Relaxed crystal structures

BaLa2MgO5 (Immm), relaxed in HSE06:
{"group": "Immm", "cell": {"a": 3.879, "b": 6.041, "c": 11.891}, "sites": [["Ba", "2a", 0, 0, 0], ["La", "4j", 0.5, 0, 0.2961], ["Mg", "2c", 0.5, 0.5, 0], ["O", "2d", 0.5, 0, 0.5], ["O", "8l", 0, 0.2409, 0.3575]]}

BaSrSnO4 (I4mm), relaxed in HSE06:
{"group": "I4mm", "cell": {"a": 4.104, "c": 12.939}, "sites": [["Ba", "2a", 0, 0, 0.355], ["Sr", "2a", 0, 0, 0.6465], ["Sn", "2a", 0, 0, 0.004], ["O", "4b", 0, 0.5, 0.0085], ["O", "2a", 0, 0, 0.1618], ["O", "2a", 0, 0, 0.8435]]}

BaGa2O4 (Cm), relaxed in HSE06:
{"group": "Cm", "cell": {"a": 9.35, "b": 5.758, "c": 5.361, "beta": 124.87}, "sites": [["Ba", "2a", 0.439, 0, 0.401], ["Ga", "2a", -0.0427, 0, -0.0668], ["Ga", "2a", 0.7128, 0, 0.1919], ["O", "4b", 0.0852, 0.2507, 0.1669], ["O", "2a", 0.9245, 0, 0.5607], ["O", "2a", 0.7464, 0, 0.8879]]}

Ba2ZrSnO6 (P4/mmm), relaxed in r2SCAN:
{"group": "P4/mmm", "cell": {"a": 5.88, "c": 4.186}, "sites": [["Ba", "2e", 0, 0.5, 0.5], ["Sn", "1a", 0, 0, 0], ["Zr", "1c", 0.5, 0.5, 0], ["O", "4j", 0.2482, 0.2482, 0], ["O", "1b", 0, 0, 0.5], ["O", "1d", 0.5, 0.5, 0.5]]}

Ba2HfSnO6 (I4/mmm), relaxed in HSE06:
{"group": "I4/mmm", "cell": {"a": 5.859, "c": 16.613}, "sites": [["Ba", "4c", 0, 0.5, 0], ["Ba", "4d", 0, 0.5, 0.25], ["Sn", "4e", 0, 0, 0.1248], ["Hf", "4e", 0, 0, 0.3747], ["O", "2a", 0, 0, 0], ["O", "2b", 0, 0, 0.5], ["O", "4e", 0, 0, 0.2492], ["O", "16m", 0.2491, 0.2491, 0.125]]}
